Relaxed structures: Pmmn Cu3Al(100) on P-4m2 AlGaAs2(100) [zincblende (110)]

4 cells of Cu3Al(100) on 4 of AlGaAs2(100), with [01-1] along [011]; the film is strained by +2.8% and −3.8% in the plane and +0.4% along its normal. The learned potential PET-MAD placed the film on the substrate, for up to three pairs of terminations. DFT then relaxed up to 6 Å on each side of the interface, with the rest of the substrate held and the rest of the film rigid, and the same atoms of each slab alone.

The interface (48 Al, 48 As, 72 Cu and 24 Ga atoms), relaxed in r2SCAN+rVV10:
192
Lattice="3.9959 5.6719 0 -11.9877 5.6719 0 0 0 48" pbc="T T F"
As -5.997 4.082 6.584
As -2.001 4.082 6.584
As 1.995 4.082 6.584
As -5.997 9.754 6.584
Ga -7.995 5.254 7.276
Ga -3.999 5.254 7.276
Ga -0.003 5.254 7.276
Ga -7.995 10.925 7.276
Al -5.994 2.846 8.716
Al -1.998 2.846 8.716
Al 1.998 2.847 8.716
Al -5.994 8.518 8.716
As -0.002 1.431 8.834
As -7.994 7.103 8.834
As -3.998 7.103 8.834
As -0.002 7.103 8.834
As -5.991 4.216 10.788
As -1.995 4.216 10.788
As 2.001 4.216 10.788
Ga -7.988 5.654 10.832
Ga -3.992 5.654 10.832
Ga 0.004 5.654 10.832
As -5.991 9.888 10.788
Ga -7.988 11.325 10.832
As 0 1.421 12.81
Al -5.994 2.836 12.81
Al -1.998 2.836 12.81
Al 1.998 2.836 12.81
As -7.992 7.093 12.81
As -3.996 7.093 12.81
As 0 7.093 12.81
Al -5.994 8.508 12.81
Ga 0 0 14.808
As -5.994 4.251 14.808
As -1.998 4.251 14.808
As 1.998 4.251 14.808
Ga -7.992 5.672 14.808
Ga -3.996 5.672 14.808
Ga 0 5.672 14.808
As -5.994 9.923 14.808
As 0 1.421 16.806
Al -5.994 2.836 16.806
Al -1.998 2.836 16.806
Al 1.998 2.836 16.806
As -7.992 7.093 16.806
As -3.996 7.093 16.806
As 0 7.093 16.806
Al -5.994 8.508 16.806
Ga 0 0 18.804
As -5.994 4.251 18.804
As -1.998 4.251 18.804
As 1.998 4.251 18.804
Ga -7.992 5.672 18.804
Ga -3.996 5.672 18.804
Ga 0 5.672 18.804
As -5.994 9.923 18.804
As 0 1.421 20.802
Al -5.994 2.836 20.802
Al -1.998 2.836 20.802
Al 1.998 2.836 20.802
As -7.992 7.093 20.802
As -3.996 7.093 20.802
As 0 7.093 20.802
Al -5.994 8.508 20.802
Ga 0 0 22.8
As -5.994 4.251 22.8
As -1.998 4.251 22.8
As 1.998 4.251 22.8
Ga -7.992 5.672 22.8
Ga -3.996 5.672 22.8
Ga 0 5.672 22.8
As -5.994 9.923 22.8
As 0.009 1.47 24.76
Al -2.027 2.822 24.803
Al 2.003 2.879 24.812
As -4.004 7.036 24.832
As -7.997 7.134 24.759
As -0.028 7.067 24.804
Al -5.972 8.49 24.781
Al -2.025 8.471 24.778
Ga 0.03 0.057 26.733
Ga -7.984 5.693 26.707
As -5.985 9.978 26.709
As -6.061 4.224 26.757
As 2.01 4.364 26.768
Ga -4.005 5.541 26.804
Ga -0.087 5.617 26.788
As -2.019 4.124 26.873
As 0.225 1.491 28.724
As -7.952 7.127 28.687
As -0.205 7.087 28.749
As -4.165 6.997 28.798
Al -2.229 8.61 28.821
Al -6.044 8.704 28.762
Al -9.782 8.782 28.828
Al -2.039 2.72 28.939
Al -11.021 5.598 30.748
Cu -6.654 4.539 30.84
Cu -4.14 5.407 30.759
Cu 2.465 4.81 30.87
Cu -1.61 6.097 30.871
Cu -8.452 6.289 30.889
Cu 0.818 6.708 30.946
Cu -7.718 8.849 30.857
Cu -0.777 1.712 30.978
Al 0.027 4.233 30.973
Al -5.977 7.037 30.976
Cu -3.382 7.876 31.021
Cu -5.28 9.552 30.95
Al -4.809 2.968 31.078
Cu -2.38 3.693 31.085
Cu -10.233 8.099 31.091
Cu -0.424 0.247 32.975
Al -2.157 2.089 33.048
Al -8.137 4.863 32.974
Cu 1.106 5.275 33.016
Cu -5.652 5.572 32.968
Al -3.147 6.312 33.018
Cu -9.933 6.595 32.976
Cu -7.425 7.378 33.021
Cu -4.905 8.083 33.029
Cu 0.321 2.748 33.07
Cu -6.38 3.113 33.12
Cu -3.871 3.901 33.101
Cu -1.354 4.611 33.114
Cu -0.639 7.049 33.068
Al -9.161 9.132 33.091
Cu -6.682 9.813 33.081
Cu -0.712 1.749 35.136
Al 0.074 4.244 35.146
Cu -6.7 4.609 35.125
Cu 2.555 4.966 35.138
Cu -4.204 5.314 35.148
Al -10.952 5.649 35.135
Cu -1.704 6.026 35.148
Cu -8.466 6.365 35.106
Cu 0.814 6.716 35.128
Al -5.955 7.076 35.106
Cu -10.197 8.104 35.148
Cu -5.182 9.554 35.121
Al -4.937 2.83 35.177
Cu -2.446 3.556 35.155
Cu -3.456 7.802 35.159
Cu -7.711 8.821 35.162
Cu -0.404 0.3 37.24
Al -2.155 2.064 37.237
Cu 0.341 2.776 37.241
Cu -6.398 3.136 37.24
Cu -3.906 3.847 37.236
Cu -1.403 4.554 37.24
Al -8.149 4.901 37.237
Cu 1.089 5.265 37.236
Cu -5.652 5.612 37.241
Al -3.154 6.318 37.237
Cu -9.9 6.683 37.236
Cu -0.658 7.03 37.241
Cu -7.397 7.39 37.24
Cu -4.905 8.101 37.236
Al -9.148 9.154 37.237
Cu -6.651 9.866 37.241
Cu -0.709 1.769 39.313
Al -4.945 2.839 39.323
Cu -2.447 3.535 39.308
Al 0.05 4.257 39.323
Cu -6.703 4.604 39.313
Cu 2.547 4.953 39.308
Cu -4.182 5.312 39.311
Al -10.939 5.675 39.323
Cu -1.708 6.022 39.313
Cu -8.441 6.371 39.308
Cu 0.813 6.73 39.311
Al -5.944 7.093 39.323
Cu -3.446 7.789 39.308
Cu -10.176 8.148 39.311
Cu -7.702 8.858 39.313
Cu -5.181 9.566 39.311
Cu -0.414 0.277 41.392
Cu 0.335 2.762 41.385
Cu -6.408 3.113 41.392
Cu -3.909 3.83 41.399
Cu -1.413 4.531 41.392
Cu 1.086 5.248 41.399
Cu -5.658 5.598 41.385
Cu -9.903 6.666 41.399
Cu -0.664 7.016 41.385
Cu -7.407 7.367 41.392
Cu -4.908 8.084 41.399
Cu -6.657 9.852 41.385
Al -2.164 2.057 41.487
Al -8.158 4.893 41.487
Al -3.163 6.311 41.487
Al -9.157 9.146 41.487

The strained slab of Pmmn Cu3Al(100) alone (24 Al and 72 Cu atoms), relaxed in r2SCAN+rVV10:
96
Lattice="3.9959 5.6719 0 -11.9877 5.6719 0 0 0 24" pbc="T T F"
Al -4.947 2.823 6.641
Al 0.048 4.241 6.642
Al -10.941 5.659 6.642
Al -5.946 7.077 6.641
Cu -0.705 1.771 6.764
Cu -2.452 3.541 6.768
Cu -6.699 4.607 6.764
Cu 2.543 4.959 6.768
Cu -4.201 5.309 6.753
Cu -1.704 6.025 6.764
Cu -8.446 6.377 6.768
Cu 0.794 6.727 6.754
Cu -3.451 7.795 6.768
Cu -10.195 8.145 6.754
Cu -7.698 8.861 6.764
Cu -5.2 9.563 6.754
Cu -0.406 0.282 8.837
Al -2.173 2.044 8.832
Cu -6.4 3.117 8.837
Cu -3.936 3.821 8.835
Cu -1.405 4.535 8.837
Al -8.167 4.88 8.832
Cu 1.059 5.239 8.835
Al -3.172 6.298 8.832
Cu -9.93 6.657 8.835
Cu -7.399 7.371 8.837
Cu -4.935 8.075 8.835
Al -9.166 9.134 8.832
Cu 0.326 2.76 8.859
Cu -5.668 5.596 8.859
Cu -0.673 7.014 8.859
Cu -6.667 9.85 8.859
Cu -0.721 1.726 10.939
Al -4.959 2.796 10.943
Cu -2.465 3.517 10.934
Al 0.036 4.213 10.943
Cu -6.715 4.562 10.939
Cu 2.53 4.935 10.934
Cu -4.21 5.271 10.939
Al -10.953 5.631 10.943
Cu -1.72 5.98 10.939
Cu -8.459 6.353 10.934
Cu 0.785 6.689 10.939
Al -5.958 7.05 10.943
Cu -3.464 7.771 10.934
Cu -10.203 8.107 10.939
Cu -7.714 8.816 10.939
Cu -5.209 9.524 10.939
Cu -0.418 0.284 13.041
Al -2.169 2.049 13.038
Cu 0.327 2.76 13.042
Cu -6.412 3.12 13.041
Cu -3.921 3.831 13.037
Cu -1.417 4.538 13.041
Al -8.163 4.885 13.038
Cu 1.074 5.249 13.037
Cu -5.667 5.596 13.042
Al -3.168 6.303 13.038
Cu -9.914 6.667 13.037
Cu -0.672 7.014 13.042
Cu -7.411 7.374 13.041
Cu -4.919 8.085 13.037
Al -9.162 9.139 13.038
Cu -6.666 9.85 13.042
Cu -0.723 1.753 15.114
Al -4.959 2.823 15.124
Cu -2.462 3.519 15.108
Al 0.035 4.241 15.124
Cu -6.717 4.589 15.114
Cu 2.533 4.937 15.108
Cu -4.196 5.296 15.112
Al -10.953 5.659 15.124
Cu -1.722 6.007 15.114
Cu -8.456 6.355 15.108
Cu 0.799 6.714 15.112
Al -5.958 7.077 15.124
Cu -3.461 7.773 15.108
Cu -10.19 8.132 15.112
Cu -7.716 8.842 15.114
Cu -5.195 9.55 15.112
Cu -0.429 0.261 17.193
Cu 0.321 2.746 17.186
Cu -6.423 3.097 17.193
Cu -3.924 3.814 17.2
Cu -1.428 4.515 17.193
Cu 1.071 5.232 17.2
Cu -5.673 5.582 17.186
Cu -9.917 6.65 17.2
Cu -0.678 7 17.186
Cu -7.422 7.351 17.193
Cu -4.923 8.068 17.2
Cu -6.672 9.836 17.186
Al -2.178 2.041 17.288
Al -8.172 4.877 17.288
Al -3.177 6.295 17.288
Al -9.171 9.131 17.288

The interface (48 Al, 48 As, 72 Cu and 24 Ga atoms), relaxed in r2SCAN+rVV10:
192
Lattice="3.9959 5.6719 0 -11.9877 5.6719 0 0 0 48" pbc="T T F"
As -0.009 1.241 6.587
As -8.001 6.913 6.587
As -4.005 6.913 6.587
As -0.009 6.913 6.587
Al -2.006 2.427 7.244
Al -9.998 8.099 7.244
Al -6.002 8.099 7.244
Al -2.006 8.099 7.244
Ga 0 0.022 8.735
Ga -7.992 5.694 8.735
Ga -3.996 5.694 8.735
Ga 0 5.694 8.735
As -5.995 4.26 8.827
As -1.999 4.26 8.827
As 1.997 4.26 8.827
As -5.995 9.932 8.827
As -0.003 1.405 10.801
Al -2 2.828 10.827
As -7.995 7.076 10.801
As -3.999 7.076 10.801
As -0.003 7.076 10.801
Al -9.992 8.499 10.827
Al -5.996 8.499 10.827
Al -2 8.5 10.827
Ga 0 0 12.812
As -5.994 4.251 12.812
As -1.998 4.251 12.812
As 1.998 4.251 12.812
Ga -7.992 5.672 12.812
Ga -3.996 5.672 12.812
Ga 0 5.672 12.812
As -5.994 9.923 12.812
As 0 1.421 14.81
Al -5.994 2.836 14.81
Al -1.998 2.836 14.81
Al 1.998 2.836 14.81
As -7.992 7.093 14.81
As -3.996 7.093 14.81
As 0 7.093 14.81
Al -5.994 8.508 14.81
Ga 0 0 16.808
As -5.994 4.251 16.808
As -1.998 4.251 16.808
As 1.998 4.251 16.808
Ga -7.992 5.672 16.808
Ga -3.996 5.672 16.808
Ga 0 5.672 16.808
As -5.994 9.923 16.808
As 0 1.421 18.806
Al -5.994 2.836 18.806
Al -1.998 2.836 18.806
Al 1.998 2.836 18.806
As -7.992 7.093 18.806
As -3.996 7.093 18.806
As 0 7.093 18.806
Al -5.994 8.508 18.806
Ga 0 0 20.804
As -5.994 4.251 20.804
As -1.998 4.251 20.804
As 1.998 4.251 20.804
Ga -7.992 5.672 20.804
Ga -3.996 5.672 20.804
Ga 0 5.672 20.804
As -5.994 9.923 20.804
As 0 1.421 22.802
Al -5.994 2.836 22.802
Al -1.998 2.836 22.802
Al 1.998 2.836 22.802
As -7.992 7.093 22.802
As -3.996 7.093 22.802
As 0 7.093 22.802
Al -5.994 8.508 22.802
As -6.023 4.23 24.809
As -1.989 4.285 24.777
As 1.985 4.279 24.777
Ga -8.021 5.634 24.774
Ga -4.019 5.652 24.796
Ga 0.001 5.704 24.803
As -6.004 9.868 24.836
Ga -7.979 11.315 24.776
As 0.008 1.44 26.716
Al 1.994 2.846 26.739
As -8.054 7.068 26.747
As 0.007 7.208 26.746
Al -1.956 2.874 26.757
As -4.007 6.977 26.845
Al -6.001 8.384 26.813
Al -2.08 8.471 26.801
As 1.995 4.274 28.716
Ga -0.047 0.16 28.769
As -6.193 4.232 28.777
As -1.768 4.274 28.755
Ga -8.218 5.812 28.829
Ga 0.187 5.987 28.82
As -6.139 9.789 28.824
Ga -4.024 5.589 28.914
Al -1.073 2.742 30.78
Cu -8.689 7.358 30.848
Cu -6.184 8.22 30.794
Cu 0.678 1.028 30.947
Cu -3.574 1.953 30.864
Cu 1.509 3.437 30.907
Cu 2.233 5.99 30.882
Cu -3.675 8.895 30.921
Cu -5.248 3.819 30.974
Cu -2.838 4.515 30.968
Cu -9.425 5.009 31.027
Al -2.023 7.043 30.999
Al -8.016 9.854 30.981
Cu -0.297 5.232 31.05
Al -6.86 5.76 31.068
Cu -4.427 6.491 31.07
Cu -4.935 2.406 33.025
Cu -2.477 3.055 32.972
Cu 0.014 3.742 32.969
Cu 2.524 4.521 33.029
Al -4.205 4.897 33.048
Cu -10.949 5.227 33.027
Al -10.183 7.675 32.974
Cu -7.698 8.387 32.975
Al -5.196 9.134 33.045
Cu -0.738 1.287 33.071
Cu -6.681 4.186 33.081
Cu -1.726 5.547 33.053
Cu -8.424 5.928 33.108
Al 0.774 6.261 33.076
Cu -5.914 6.717 33.078
Cu -3.408 7.416 33.113
Cu -3.486 2.097 35.134
Al -1.011 2.787 35.128
Cu 1.474 3.502 35.103
Cu -5.228 3.849 35.13
Cu -2.76 4.554 35.131
Cu -0.257 5.241 35.142
Cu -11.228 6.69 35.116
Al -1.977 7.045 35.14
Cu -8.749 7.416 35.124
Cu -6.251 8.115 35.148
Al -7.998 9.884 35.106
Cu -9.497 4.942 35.157
Al -6.985 5.639 35.169
Cu 2.231 5.959 35.156
Cu -4.497 6.36 35.15
Cu -3.751 8.829 35.152
Cu -0.706 1.326 37.237
Cu -4.954 2.397 37.233
Cu -2.45 3.104 37.236
Cu 0.041 3.815 37.233
Cu -6.7 4.162 37.237
Cu 2.544 4.522 37.236
Al -4.202 4.869 37.233
Cu -10.947 5.233 37.233
Cu -1.705 5.58 37.237
Cu -8.444 5.94 37.236
Al 0.793 6.287 37.233
Cu -5.952 6.651 37.233
Cu -3.449 7.358 37.236
Al -10.195 7.705 37.233
Cu -7.699 8.416 37.237
Al -5.2 9.123 37.233
Cu -3.495 2.085 39.304
Al -0.998 2.807 39.319
Cu 1.5 3.503 39.304
Cu -5.229 3.862 39.307
Cu -2.755 4.573 39.309
Cu -9.489 4.921 39.304
Cu -0.234 5.28 39.307
Al -6.991 5.643 39.319
Cu 2.24 5.991 39.309
Cu -4.494 6.339 39.304
Cu -11.223 6.698 39.307
Al -1.997 7.061 39.319
Cu -8.749 7.409 39.309
Cu -6.228 8.116 39.307
Cu -3.754 8.827 39.309
Al -7.99 9.897 39.319
Cu -0.712 1.312 41.381
Cu -4.957 2.38 41.396
Cu -2.461 3.081 41.388
Cu 0.038 3.798 41.396
Cu -6.706 4.148 41.381
Cu 2.534 4.499 41.388
Cu -10.951 5.216 41.396
Cu -1.711 5.566 41.381
Cu -8.455 5.917 41.388
Cu -5.956 6.634 41.396
Cu -3.46 7.335 41.388
Cu -7.705 8.402 41.381
Al -4.21 4.861 41.483
Al 0.785 6.279 41.483
Al -10.204 7.697 41.483
Al -5.209 9.115 41.483
